Relaxed crystal structures

CuGaGeS4 (I-4), relaxed in r2SCAN:
{"group": "I-4", "cell": {"a": 5.349, "c": 10.038}, "sites": [["Cu", "2a", 0, 0, 0], ["Ga", "2b", 0, 0, 0.5], ["Ge", "2c", 0, 0.5, 0.25], ["S", "8g", 0.2497, 0.251, 0.1295]]}

CuZn2GaS4 (P-42m), relaxed in r2SCAN:
{"group": "P-42m", "cell": {"a": 5.358, "c": 5.316}, "sites": [["Cu", "1a", 0, 0, 0], ["Ga", "1d", 0.5, 0.5, 0], ["Zn", "2f", 0.5, 0, 0.5], ["S", "4n", 0.2493, 0.2493, 0.2438]]}

CuGaSnS4 (I-4), relaxed in r2SCAN:
{"group": "I-4", "cell": {"a": 5.349, "c": 10.688}, "sites": [["Cu", "2a", 0, 0, 0], ["Ga", "2b", 0, 0, 0.5], ["Sn", "2c", 0, 0.5, 0.25], ["S", "8g", 0.2666, 0.2362, 0.1223]]}
